Computed properties of Li2GeSSe2 (Imm2)

Li2GeSSe2 was derived from Cu2GeSSe2 (Imm2; itself a constructed crystal) by replacing Cu by Li.

How was it computed?
Structure relaxed by r2SCAN in our DFT code. Relaxed separately: the hybrid HSE06 (our DFT code), PBEsol (our DFT code) and the machine-learned potential PET-MAD-S 1.6.

Computing times, on virtual CPUs of a shared Intel Xeon server
Method | k-points | One run
r2SCAN (our DFT code) | 10×10×10 | 3.8 min on 2 CPUs
PBEsol (our DFT code) | 10×10×10 | 2.8 min on 2 CPUs
TASK (VASP) | 10×10×10 | not given
r2SCAN+SOC (our DFT code) | 10×10×10 | 7.3 min on 2 CPUs
HSEsol (our DFT code) | 10×10×10 | 2.6 min on 12 CPUs
HSE06 (our DFT code) | 10×10×10 | 2.3 min on 12 CPUs
PET-MAD-S 1.6 | n/a | under 1 s on 1 CPU
One run is the wall time to compute the 6-atom cell from scratch, at fixed geometry with those k-points, plus any analysis of its bands, orbitals and charges, which differs between methods.

The formation energy's elemental references include the S8 molecule.

What does the calculation predict?
Property | r2SCAN | HSE06 | PBEsol | PET-MAD-S 1.6
Band gap (eV) | 0.63 | 1.21 | 0.27 | n/a
Formation energy (eV/atom) | −0.909 | −0.879 | −0.772 | −0.919
Volume per atom (Å³) | 22.26 | 22.24 | 21.84 | 22.34
Harmonic-mean electron mass (m_e) | 0.403 | 0.389 | n/a | n/a
Harmonic-mean hole mass (m_e) | 0.80 | 0.75 | n/a | n/a
Highest TO phonon at Γ (cm⁻¹) | 369 | n/a | 374 | 376

In r2SCAN the gap is indirect; the valence edge is mainly Se p.

What is known of its stability?
At 0 K, r2SCAN finds no imaginary vibration at the zone centre, though PBEsol finds it unstable against strain.

Where are the atoms?
{"space_group": "Imm2 (No. 44)", "abc_angstrom": [3.803, 11.994, 5.856], "angles": [90, 90, 90], "sites": [["S", "2b", 0, 0.5, 0.2765], ["Li", "4d", 0, 0.3428, 0.9996], ["Ge", "2a", 0, 0, 0.0203], ["Se", "4d", 0, 0.1625, 0.2264]]}

Li has 1 S at 2.49 and 3 Se at 2.49 to 2.54 Å; Ge has 2 S at 2.38 and 2 Se at 2.29 Å.